Relaxed structures from a DFT study of the aqueous cleavage of the Ga-N bond of Ga(OH)2(H2O)-NHGa(OH)2(H2O) (a cluster model of GaN) by F⁻; 3 further explicit waters

They can include metastable forms and fragments. Learned potentials proposed many of the starting structures.

The reactants' complex (1 F, 2 Ga, 15 H, 1 N and 9 O atoms, charge -1, singlet), relaxed in B3LYP-D4 in a continuum of water:
28
pbc="F F F"
O 2.227 -1.415 -0.763
Ga 1.48 -0.265 0.469
O 2.441 0.13 1.995
O 1.168 1.405 -0.42
N -0.208 -1.042 1.056
Ga -1.936 -0.413 0.313
O -3.332 -1.449 0.96
O -2.327 1.306 0.821
O 0.755 1.986 3.224
F -0.165 2.939 0.887
O -1.73 -0.675 -1.539
O 0.13 -2.653 -2.075
O -0.065 1.024 -2.7
H 2.889 -0.983 -1.324
H 3.301 0.529 1.793
H 0.593 2.104 0.133
H 0.738 1.298 -1.327
H -0.264 -0.938 2.075
H -3.287 -2.356 0.624
H -1.543 1.9 0.834
H 0.38 2.389 2.405
H 1.403 1.332 2.875
H -0.158 -2.053 0.889
H -2.585 -0.749 -1.989
H 0.92 -2.242 -1.653
H -0.584 -1.995 -1.913
H 0.485 0.518 -3.317
H -0.727 0.368 -2.334

The products' complex (1 F, 2 Ga, 15 H, 1 N and 9 O atoms, charge -1, singlet), relaxed in B3LYP-D4 in a continuum of water:
28
pbc="F F F"
O 1.643 -1.68 1.948
Ga 1.289 -1.089 0.229
O 2.689 -1.235 -0.994
O -0.276 -1.898 -0.303
N 1.106 0.901 0.28
Ga -2.562 0.778 0.738
O -2.619 -1.045 0.916
O -2.334 1.293 -1.038
O -1.22 1.501 1.821
F -4.179 1.432 1.33
O 1.732 0.312 -3.014
O -0.948 -0.449 -2.609
O -0.058 -0.239 3.623
H 2.557 -1.492 2.208
H 2.851 -2.154 -1.254
H 0.557 -0.75 3.047
H -0.546 -1.514 -1.168
H 1.954 1.339 0.652
H -1.786 -1.422 0.544
H -2.044 2.214 -1.113
H 0.959 1.281 -0.661
H -1.346 2.441 2.019
H 2.054 0.025 -3.881
H 2.164 -0.294 -2.356
H -1.408 0.244 -2.069
H -0.042 -0.107 -2.78
H 0.303 1.203 0.871
H -0.491 0.402 3.014

An intermediate (1 F, 2 Ga, 15 H, 1 N and 9 O atoms, charge -1, singlet), relaxed in B3LYP-D4 in a continuum of water:
28
pbc="F F F"
O 0.127 -1.353 -1.989
Ga -1.296 -0.402 -1.242
O -2.544 -0.061 -2.57
O -2.119 -1.222 0.195
N -0.483 1.327 -0.696
Ga 0.797 1.517 0.758
O 2.384 0.702 0.253
O 0.03 0.883 2.323
O -2.729 0.86 1.925
F 1.122 3.311 0.987
O 2.244 0.354 -2.519
O 1.834 -1.994 0.057
O -0.084 -1.861 2.059
H -0.168 -2.05 -2.594
H -3.416 0.128 -2.193
H -1.452 -1.554 0.836
H 2.427 0.553 -1.574
H -1.268 1.953 -0.485
H -0.045 1.72 -1.538
H 0.469 1.224 3.116
H -1.79 0.982 2.187
H -2.66 0.119 1.277
H -0.025 -0.896 2.257
H 1.49 -0.276 -2.46
H 2.157 -1.072 0.191
H 1.227 -1.894 -0.717
H 0.626 -1.999 1.386
H 3.146 1.001 0.771
